Relaxed structures from a DFT study of these cases:
- pseudomorphic Ni on Au(110)
- Ni (Fm-3m)

They can include metastable forms and reference structures, such as a clean host or a free molecule. Learned potentials proposed many of the starting structures, and made any amorphous part.

Whole layers (Au11Ni, net moment 0.4 μB), relaxed in PBEsol with the first 3 atoms held:
12
Lattice="2.8872 0 0 0 4.0832 0 0 0 36.3441" pbc="T T F"
Au 0 0 1.992
Au 1.444 2.042 3.435
Au 0 0 4.879
Au 1.444 2.042 6.321
Au 0 0 7.763
Au 1.444 2.042 9.208
Au 0 0 10.65
Au 1.444 2.042 12.089
Au 0 0 13.552
Au 1.444 2.042 14.921
Au 0 0 16.71
Ni 1.444 2.042 17.381

Whole layers (Au11Ni, net moment 0.4 μB), relaxed in rev-vdW-DF2 with the first 3 atoms held:
12
Lattice="2.9225 0 0 0 4.133 0 0 0 36.7876" pbc="T T F"
Au 0 0 2.016
Au 1.461 2.067 3.477
Au 0 0 4.938
Au 1.461 2.067 6.401
Au 0 0 7.859
Au 1.461 2.067 9.323
Au 0 0 10.781
Au 1.461 2.067 12.24
Au 0 0 13.72
Au 1.461 2.067 15.108
Au 0 0 16.945
Ni 1.461 2.067 17.599

Whole layers (Au11Ni, net moment 0.5 μB), relaxed in RPBE with the first 3 atoms held:
12
Lattice="2.9686 0 0 0 4.1982 0 0 0 37.368" pbc="T T F"
Au 0 0 2.048
Au 1.484 2.099 3.532
Au 0 0 5.016
Au 1.484 2.099 6.505
Au 0 0 7.984
Au 1.484 2.099 9.476
Au 0 0 10.952
Au 1.484 2.099 12.443
Au 0 0 13.937
Au 1.484 2.099 15.358
Au 0 0 17.297
Ni 1.484 2.099 17.887

Whole layers (Au11Ni, net moment 1.1 μB), relaxed in r2SCAN+rVV10 with the first 3 atoms held:
12
Lattice="2.8996 0 0 0 4.1007 0 0 0 36.5" pbc="T T F"
Au 0 0 2
Au 1.45 2.05 3.45
Au 0 0 4.9
Au 1.45 2.051 6.35
Au 0 0.001 7.808
Au 1.45 2.051 9.252
Au 0 0.002 10.711
Au 1.45 2.052 12.156
Au 0 0.002 13.634
Au 1.45 2.053 15.034
Au 0 0.006 16.808
Ni 1.45 2.057 17.539

Whole layers (Au11Ni2, net moment 1.4 μB), relaxed in PBEsol with the first 3 atoms held:
13
Lattice="2.8872 0 0 0 4.0832 0 0 0 36.3441" pbc="T T F"
Au 0 0 1.992
Au 1.444 2.042 3.435
Au 0 0 4.879
Au 1.444 2.042 6.317
Au 0.001 0 7.773
Au 1.445 2.042 9.204
Au 0.002 0 10.664
Au 1.445 2.042 12.098
Au 0.002 0 13.542
Au 1.445 2.042 15.02
Au 0.002 0 16.379
Ni 0.001 2.042 17.992
Ni 1.445 0 18.481

Whole layers (Au11Ni2, net moment 1.4 μB), relaxed in rev-vdW-DF2 with the first 3 atoms held:
13
Lattice="2.9225 0 0 0 4.133 0 0 0 36.7876" pbc="T T F"
Au 0 0 2.016
Au 1.461 2.067 3.477
Au 0 0 4.938
Au 1.461 2.067 6.396
Au 0 0 7.869
Au 1.462 2.067 9.318
Au 0 0 10.796
Au 1.462 2.067 12.246
Au 0 0 13.71
Au 1.461 2.067 15.204
Au 2.922 0 16.586
Ni 2.922 2.067 18.222
Ni 1.461 0 18.714

Whole layers (Au11Ni2, net moment 1.5 μB), relaxed in RPBE with the first 3 atoms held:
13
Lattice="2.9686 0 0 0 4.1982 0 0 0 37.368" pbc="T T F"
Au 0 0 2.048
Au 1.484 2.099 3.532
Au 0 0 5.016
Au 1.484 2.099 6.5
Au 2.968 0 7.997
Au 1.484 2.099 9.469
Au 2.968 0 10.974
Au 1.484 2.099 12.444
Au 2.968 0 13.939
Au 1.484 2.099 15.449
Au 2.968 0 16.865
Ni 2.967 2.099 18.533
Ni 1.483 0 19.015

Whole layers (Au11Ni2, net moment 1.8 μB), relaxed in r2SCAN+rVV10 with the first 3 atoms held:
13
Lattice="2.8996 0 0 0 4.1007 0 0 0 36.5" pbc="T T F"
Au 0 0 2
Au 1.45 2.05 3.45
Au 0 0 4.9
Au 1.45 2.05 6.349
Au 0 0 7.803
Au 1.45 2.05 9.248
Au 0 0 10.701
Au 1.45 2.05 12.151
Au 0 0 13.595
Au 1.45 2.05 15.076
Au 0 0 16.469
Ni 1.45 2.05 17.901
Ni 0 0 18.87

Whole layers (Au11Ni2, net moment 1.6 μB), relaxed in r2SCAN+rVV10 with the first 3 atoms held:
13
Lattice="2.8996 0 0 0 4.1007 0 0 0 36.5" pbc="T T F"
Au 0 0 2
Au 1.45 2.05 3.45
Au 0 0 4.9
Au 1.45 2.05 6.35
Au 0 0 7.808
Au 1.45 2.05 9.249
Au 0 0 10.717
Au 1.45 2.05 12.146
Au 0 0 13.635
Au 1.45 2.05 15.025
Au 0 0 16.617
Ni 1.45 2.05 17.599
Ni 1.45 0 18.79

Whole layers (Au11Ni2, net moment 1.8 μB), relaxed in r2SCAN+rVV10 with the first 3 atoms held:
13
Lattice="2.8996 0 0 0 4.1007 0 0 0 36.5" pbc="T T F"
Au 0 0 2
Au 1.45 2.05 3.45
Au 0 0 4.9
Au 1.45 2.05 6.348
Au 0 0 7.802
Au 1.45 2.05 9.246
Au 0 0 10.701
Au 1.45 2.05 12.152
Au 0 0 13.587
Au 1.45 2.05 15.096
Au 0 0 16.436
Ni 0 2.05 17.874
Ni 0 0 18.972

Whole layers (Au11Ni2, net moment 1.9 μB), relaxed in r2SCAN+rVV10 with the first 3 atoms held:
13
Lattice="2.8996 0 0 0 4.1007 0 0 0 36.5" pbc="T T F"
Au 0 0 2
Au 1.45 2.05 3.45
Au 0 0 4.9
Au 1.45 2.05 6.347
Au 2.899 0 7.806
Au 1.45 2.05 9.244
Au 0 0 10.712
Au 1.45 2.05 12.143
Au 0.001 0 13.611
Au 1.452 2.05 15.067
Au 0.002 0 16.49
Ni 0.002 2.05 18.24
Ni 1.452 0 18.566

Whole layers (Au11Ni3, net moment 2.6 μB), relaxed in r2SCAN+rVV10 with the first 3 atoms held:
14
Lattice="2.8996 0 0 0 4.1007 0 0 0 36.5" pbc="T T F"
Au 0 0 2
Au 1.45 2.05 3.45
Au 0 0 4.9
Au 1.448 2.05 6.347
Au 2.896 0 7.807
Au 1.444 2.05 9.251
Au 2.892 4.1 10.708
Au 1.441 2.049 12.162
Au 2.89 4.099 13.596
Au 1.439 2.05 15.107
Au 2.888 0 16.46
Ni 2.889 2.048 18.084
Ni 1.439 4.078 18.647
Ni 1.44 2.078 19.853

Whole layers (Au11Ni3, net moment 2.1 μB), relaxed in PBEsol with the first 3 atoms held:
14
Lattice="2.8872 0 0 0 4.0832 0 0 0 36.3441" pbc="T T F"
Au 0 0 1.992
Au 1.444 2.042 3.435
Au 0 0 4.879
Au 1.444 2.041 6.319
Au 0.001 4.083 7.766
Au 1.446 2.041 9.204
Au 0.003 4.082 10.656
Au 1.447 2.04 12.086
Au 0.004 4.082 13.555
Au 1.447 2.04 14.949
Au 0.004 4.082 16.531
Ni 1.448 2.04 17.495
Ni 1.448 4.082 18.834
Ni 0.004 2.04 19.287

Whole layers (Au11Ni3, net moment 2.1 μB), relaxed in rev-vdW-DF2 with the first 3 atoms held:
14
Lattice="2.9225 0 0 0 4.133 0 0 0 36.7876" pbc="T T F"
Au 0 0 2.016
Au 1.461 2.067 3.477
Au 0 0 4.938
Au 1.461 2.067 6.397
Au 0 0 7.862
Au 1.461 2.067 9.317
Au 0 0 10.786
Au 1.461 2.067 12.234
Au 0 0 13.719
Au 1.462 2.067 15.131
Au 0 0 16.733
Ni 1.462 2.067 17.709
Ni 1.462 0 19.06
Ni 0 2.067 19.517

Whole layers (Au11Ni3, net moment 2.2 μB), relaxed in RPBE with the first 3 atoms held:
14
Lattice="2.9686 0 0 0 4.1982 0 0 0 37.368" pbc="T T F"
Au 0 0 2.048
Au 1.484 2.099 3.532
Au 0 0 5.016
Au 1.484 2.099 6.5
Au 0 0 7.985
Au 1.484 2.099 9.466
Au 0 0 10.955
Au 1.484 2.099 12.431
Au 0 0 13.935
Au 1.484 2.099 15.376
Au 0 0 17.006
Ni 1.484 2.099 18
Ni 1.484 0 19.366
Ni 0 2.1 19.831

Whole layers (Au11Ni3, net moment 2.5 μB), relaxed in r2SCAN+rVV10 with the first 3 atoms held:
14
Lattice="2.8996 0 0 0 4.1007 0 0 0 36.5" pbc="T T F"
Au 0 0 2
Au 1.45 2.05 3.45
Au 0 0 4.9
Au 1.45 2.05 6.349
Au 0 0 7.805
Au 1.45 2.05 9.251
Au 0 0.001 10.708
Au 1.45 2.052 12.152
Au 0 4.098 13.621
Au 1.45 2.041 15.038
Au 0 4.081 16.609
Ni 1.45 2.031 17.62
Ni 1.45 0.01 18.822
Ni 1.45 2.046 19.91

Whole layers (Au11Ni3, net moment 2.5 μB), relaxed in r2SCAN+rVV10 with the first 3 atoms held:
14
Lattice="2.8996 0 0 0 4.1007 0 0 0 36.5" pbc="T T F"
Au 0 0 2
Au 1.45 2.05 3.45
Au 0 0 4.9
Au 1.45 2.05 6.348
Au 0 0 7.807
Au 1.45 2.05 9.252
Au 0 0 10.708
Au 1.45 2.05 12.162
Au 0 4.1 13.596
Au 1.45 2.05 15.106
Au 0 4.1 16.46
Ni 0 2.05 18.086
Ni 1.45 4.1 18.646
Ni 1.45 2.05 19.845

Whole layers (Au11Ni3, net moment 2.4 μB), relaxed in r2SCAN+rVV10 with the first 3 atoms held:
14
Lattice="2.8996 0 0 0 4.1007 0 0 0 36.5" pbc="T T F"
Au 0 0 2
Au 1.45 2.05 3.45
Au 0 0 4.9
Au 1.45 2.05 6.348
Au 0.001 0 7.801
Au 1.45 2.051 9.248
Au 0.001 0.001 10.703
Au 1.45 2.051 12.146
Au 0 0.001 13.613
Au 1.45 2.051 15.027
Au 2.898 0.001 16.603
Ni 1.448 2.052 17.592
Ni 1.448 0.001 18.922
Ni 2.898 2.052 19.362

Whole layers (Au11Ni3, net moment 2.5 μB), relaxed in r2SCAN+rVV10 with the first 3 atoms held:
14
Lattice="2.8996 0 0 0 4.1007 0 0 0 36.5" pbc="T T F"
Au 0 0 2
Au 1.45 2.05 3.45
Au 0 0 4.9
Au 1.45 2.05 6.347
Au 0 0 7.805
Au 1.45 2.05 9.251
Au 0 0 10.703
Au 1.45 2.05 12.164
Au 0 4.1 13.583
Au 1.45 2.05 15.123
Au 0 4.1 16.43
Ni 0 2.05 17.822
Ni 0 4.1 19.142
Ni 1.45 2.05 19.564

Whole layers (Au11Ni3, net moment 2.6 μB), relaxed in r2SCAN+rVV10 with the first 3 atoms held:
14
Lattice="2.8996 0 0 0 4.1007 0 0 0 36.5" pbc="T T F"
Au 0 0 2
Au 1.45 2.05 3.45
Au 0 0 4.9
Au 1.45 2.05 6.347
Au 0 0 7.809
Au 1.45 2.05 9.252
Au 0 0 10.709
Au 1.45 2.05 12.166
Au 0 0 13.592
Au 1.45 2.05 15.119
Au 0 4.1 16.436
Ni 0 2.05 17.855
Ni 0 0 19.042
Ni 0 2.049 20.098

Whole layers (Au11Ni, net moment 0.9 μB), relaxed in r2SCAN+rVV10 with the first 3 atoms held:
12
Lattice="2.8996 0 0 0 4.1007 0 0 0 36.5" pbc="T T F"
Au 0 0 2
Au 1.45 2.05 3.45
Au 0 0 4.9
Au 1.45 2.05 6.349
Au 0 0 7.807
Au 1.45 2.05 9.251
Au 0 0 10.716
Au 1.45 2.05 12.145
Au 0 0 13.646
Au 1.45 2.05 15.002
Ni 0 0 16.407
Au 1.45 2.05 17.659

Whole layers (Au11Ni, net moment 0.3 μB), relaxed in PBEsol with the first 3 atoms held:
12
Lattice="2.8872 0 0 0 4.0832 0 0 0 36.3441" pbc="T T F"
Au 0 0 1.992
Au 1.444 2.042 3.435
Au 0 0 4.879
Au 1.444 2.042 6.318
Au 2.887 0 7.764
Au 1.442 2.041 9.204
Au 2.884 4.083 10.653
Au 1.433 2.041 12.077
Au 2.847 4.082 13.563
Au 1.381 2.041 14.901
Ni 2.39 4.082 16.282
Au 0.701 2.041 17.458

Whole layers (Au11Ni, net moment 0.4 μB), relaxed in rev-vdW-DF2 with the first 3 atoms held:
12
Lattice="2.9225 0 0 0 4.133 0 0 0 36.7876" pbc="T T F"
Au 0 0 2.016
Au 1.461 2.067 3.477
Au 0 0 4.938
Au 1.461 2.067 6.398
Au 0 0.001 7.862
Au 1.461 2.068 9.32
Au 0 0.005 10.789
Au 1.461 2.073 12.231
Au 0 0.004 13.735
Au 1.461 2.077 15.093
Ni 2.917 0.165 16.499
Au 1.454 2.319 17.746

Whole layers (Au11Ni, net moment 0.3 μB), relaxed in rev-vdW-DF2 with the first 3 atoms held:
12
Lattice="2.9225 0 0 0 4.133 0 0 0 36.7876" pbc="T T F"
Au 0 0 2.016
Au 1.461 2.067 3.477
Au 0 0 4.938
Au 1.462 2.066 6.398
Au 0.003 0 7.862
Au 1.467 2.066 9.32
Au 0.009 4.132 10.789
Au 1.481 2.066 12.229
Au 0.056 4.132 13.737
Au 1.543 2.066 15.092
Ni 0.542 4.132 16.479
Au 2.27 2.065 17.68

Whole layers (Au11Ni, net moment 0.5 μB), relaxed in RPBE with the first 3 atoms held:
12
Lattice="2.9686 0 0 0 4.1982 0 0 0 37.368" pbc="T T F"
Au 0 0 2.048
Au 1.484 2.099 3.532
Au 0 0 5.016
Au 1.485 2.099 6.5
Au 0.001 0 7.987
Au 1.485 2.101 9.469
Au 0.002 0.006 10.963
Au 1.486 2.105 12.428
Au 0.002 4.193 13.959
Au 1.486 2.098 15.34
Ni 0.002 0.18 16.764
Au 1.486 2.394 18.034

Whole layers (Au11Ni, net moment 0.9 μB), relaxed in r2SCAN+rVV10 with the first 3 atoms held:
12
Lattice="2.8996 0 0 0 4.1007 0 0 0 36.5" pbc="T T F"
Au 0 0 2
Au 1.45 2.05 3.45
Au 0 0 4.9
Au 1.452 2.05 6.349
Au 0.003 0 7.807
Au 1.454 2.051 9.251
Au 0.005 0.001 10.716
Au 1.449 2.051 12.144
Au 2.875 0.001 13.649
Au 1.42 2.051 14.999
Ni 2.499 0.001 16.408
Au 0.843 2.051 17.611

Whole layers (Au11Ni, net moment 0.9 μB), relaxed in r2SCAN+rVV10 with the first 3 atoms held:
12
Lattice="2.8996 0 0 0 4.1007 0 0 0 36.5" pbc="T T F"
Au 0 0 2
Au 1.45 2.05 3.45
Au 0 0 4.9
Au 1.451 2.05 6.349
Au 0.002 0 7.807
Au 1.454 2.052 9.25
Au 0.005 0.005 10.717
Au 1.457 2.052 12.144
Au 0.011 4.08 13.647
Au 1.466 2.026 15.007
Ni 0.016 0.232 16.394
Au 1.461 2.491 17.644

Whole layers (Au11Ni, net moment 0.9 μB), relaxed in r2SCAN+rVV10 with the first 3 atoms held:
12
Lattice="2.8996 0 0 0 4.1007 0 0 0 36.5" pbc="T T F"
Au 0 0 2
Au 1.45 2.05 3.45
Au 0 0 4.9
Au 1.447 2.05 6.349
Au 2.895 0 7.807
Au 1.444 2.05 9.251
Au 2.892 0 10.716
Au 1.447 2.05 12.144
Au 0.02 0 13.648
Au 1.475 2.05 14.999
Ni 0.389 0 16.406
Au 2.047 2.05 17.612

Whole layers (Au11Ni, net moment 0.9 μB), relaxed in r2SCAN+rVV10 with the first 3 atoms held:
12
Lattice="2.8996 0 0 0 4.1007 0 0 0 36.5" pbc="T T F"
Au 0 0 2
Au 1.45 2.05 3.45
Au 0 0 4.9
Au 1.45 2.051 6.349
Au 0 0.001 7.807
Au 1.45 2.05 9.251
Au 2.899 4.098 10.717
Au 1.447 2.051 12.145
Au 2.893 0.024 13.647
Au 1.438 2.078 15.008
Ni 2.888 3.873 16.395
Au 1.445 1.615 17.645

Whole layers (Au11Ni, net moment 1 μB), relaxed in r2SCAN+rVV10 with the first 3 atoms held:
12
Lattice="2.8996 0 0 0 4.1007 0 0 0 36.5" pbc="T T F"
Au 0 0 2
Au 1.45 2.05 3.45
Au 0 0 4.9
Au 1.45 2.05 6.352
Au 2.899 0 7.803
Au 1.449 2.05 9.255
Au 2.899 0 10.702
Au 1.449 2.05 12.158
Au 2.899 0 13.621
Au 1.45 2.05 15.033
Au 1.45 0 17.047
Ni 0 2.05 17.265

Whole layers (Au11Ni), relaxed in PBEsol with the first 3 atoms held:
12
Lattice="2.8872 0 0 0 4.0832 0 0 0 36.3441" pbc="T T F"
Au 0 0 1.992
Au 1.444 2.042 3.435
Au 0 0 4.879
Au 1.444 2.042 6.323
Au 0 0 7.763
Au 1.444 2.042 9.211
Au 0 0 10.649
Au 1.444 2.042 12.096
Au 0 0 13.547
Au 1.444 2.042 14.944
Au 1.444 0 16.916
Ni 0 2.042 17.132

Whole layers (Au11Ni), relaxed in rev-vdW-DF2 with the first 3 atoms held:
12
Lattice="2.9225 0 0 0 4.133 0 0 0 36.7876" pbc="T T F"
Au 0 0 2.016
Au 1.461 2.067 3.477
Au 0 0 4.938
Au 1.461 2.067 6.402
Au 0 0 7.859
Au 1.461 2.067 9.326
Au 0 0 10.78
Au 1.461 2.067 12.248
Au 0 0 13.715
Au 1.461 2.067 15.132
Au 1.461 0 17.145
Ni 0 2.067 17.34

Whole layers (Au11Ni, net moment 0.5 μB), relaxed in RPBE with the first 3 atoms held:
12
Lattice="2.9686 0 0 0 4.1982 0 0 0 37.368" pbc="T T F"
Au 0 0 2.048
Au 1.484 2.099 3.532
Au 0 0 5.016
Au 1.484 2.099 6.505
Au 0 0 7.983
Au 1.484 2.099 9.478
Au 0 0 10.949
Au 1.484 2.099 12.45
Au 0 0 13.927
Au 1.484 2.099 15.386
Au 1.484 0 17.48
Ni 0 2.099 17.614
